Relaxed point defects in MgIn2GeN4 (I-42m)

Each is one defect in a periodic cell, named by the atoms that it adds and removes. Nearby atoms may have rearranged, and its site needn't be the most stable one. Unless it was free, the lattice is the bulk crystal's, which may come from another functional.

N in place of one Ge atom (Ge7In16Mg8N33, charge -5), loosely relaxed in r2SCAN:
64
Lattice="-9.6774 0 0 0 -9.6774 0 -4.8387 4.8387 9.294" pbc="T T T"
Ge -2.417 -7.264 0.044
Ge -7.247 -2.452 0.015
Ge -2.389 -2.443 0.005
Mg -9.669 -0.023 0.041
Mg -9.689 -4.814 0.072
N -6.09 -8.449 0.872
N -3.585 -1.338 0.95
N -8.428 -6.173 0.973
N -6.142 -3.588 1.049
N -8.354 -1.317 1.047
N -1.308 -8.407 1.06
N -3.555 -6.149 1.075
N -1.248 -3.441 1.145
In -4.995 -7.259 2.28
In -7.329 -4.915 2.31
In -2.383 -4.836 2.33
In -4.819 -2.454 2.311
In -7.209 -0.006 2.328
In -2.573 0.024 2.274
In -9.665 -7.431 2.49
In -9.687 -2.192 2.57
N -8 1.515 3.369
N -10.801 -5.973 3.633
N -5.901 -5.852 3.618
N -8.565 -3.749 3.617
N -3.646 -3.674 3.635
N -5.936 -1.184 3.609
N -3.885 1.13 3.562
N -11.036 -0.803 3.842
N -10.721 0.554 4.193
Mg -2.495 -7.301 4.523
Mg -7.122 -7.156 4.726
Ge -9.685 -4.853 4.66
Ge -4.772 -4.802 4.654
Mg -7.219 -2.482 4.658
Mg -12.113 -2.352 4.72
Ge -4.886 -0.019 4.657
N -11.009 1.005 5.518
N -3.689 -5.975 5.649
N -8.564 -5.952 5.719
N -5.916 -3.752 5.708
N -10.805 -3.714 5.68
N -8.406 -1.296 5.706
N -3.802 -1.146 5.722
N -5.922 1.118 5.742
In -9.674 2.209 6.816
In -9.616 -2.394 6.939
In -7.294 -0.067 6.912
In -12.07 -4.876 6.964
In -7.251 -4.838 6.999
In -4.897 -2.417 7.042
In -12.126 -0.05 6.976
In -4.784 2.41 6.986
N -13.233 -3.588 8.245
N -10.96 3.418 8.177
N -8.355 -3.565 8.307
N -10.981 -1.331 8.253
N -13.214 1.267 8.294
N -8.329 1.258 8.282
N -6.107 3.527 8.27
N -6.14 -1.27 8.354
Mg -9.681 4.766 9.183
Ge -12.12 -2.454 9.281
Mg -9.67 -0.024 9.28

Mg in place of one N atom (Ge8In16Mg9N31, charge -3), loosely relaxed in r2SCAN:
64
Lattice="-9.6774 0 0 0 -9.6774 0 -4.8387 4.8387 9.294" pbc="T T T"
Mg -9.692 -4.843 0.045
Mg -4.855 -4.837 0.018
Ge -2.445 -2.409 0.025
Ge -2.363 -7.258 0.11
N -6.029 -8.349 0.779
N -8.443 -1.407 0.801
N -8.375 -6.143 0.936
N -3.54 -6.118 1.047
N -6.171 -3.548 1.004
N -1.315 -3.519 1.038
N -3.585 -1.288 1.018
N -1.199 -8.323 1.154
In -7.381 0.082 1.901
In -4.91 -7.272 2.262
In -7.328 -4.854 2.27
In -2.397 -4.845 2.341
In -4.903 -2.391 2.309
In -9.687 -2.321 2.313
In -2.441 0.025 2.28
In -9.276 -7.417 2.638
N -5.882 -5.837 3.533
N -10.798 -5.968 3.628
N -8.606 -3.707 3.579
N -3.727 -3.675 3.586
N -11.009 -1.222 3.617
N -6.045 -1.063 3.599
N -3.758 1.148 3.574
Mg -7.525 0.208 4.415
Ge -9.946 0.066 4.536
Mg -2.464 -7.232 4.61
Ge -9.732 -4.805 4.64
Ge -4.801 -4.792 4.622
Mg -7.29 -2.52 4.632
Ge -4.815 0.007 4.607
Mg -7.214 -6.843 4.664
Mg -2.494 -2.46 4.681
N -6.083 1.137 5.594
N -3.753 -5.956 5.673
N -10.82 -3.681 5.703
N -5.958 -3.722 5.665
N -8.519 -1.092 5.688
N -3.785 -1.136 5.665
N -10.994 1.129 5.727
N -8.603 -5.814 5.773
In -9.682 2.371 6.874
In -12.098 -4.859 6.965
In -7.243 -4.775 7.029
In -9.623 -2.414 6.981
In -4.886 -2.409 6.981
In -12.181 -0.044 6.975
In -4.897 2.416 6.961
In -7.272 -0.011 7.139
N -13.22 -3.531 8.208
N -10.947 -1.255 8.198
N -13.296 1.243 8.212
N -10.971 3.482 8.2
N -8.322 -3.509 8.326
N -6.114 -1.303 8.325
N -8.429 1.327 8.297
N -6.17 3.548 8.275
Mg -9.644 -4.879 9.192
Ge -12.087 -2.374 9.201
Ge -12.112 2.343 9.187
Mg -4.863 -4.793 9.292
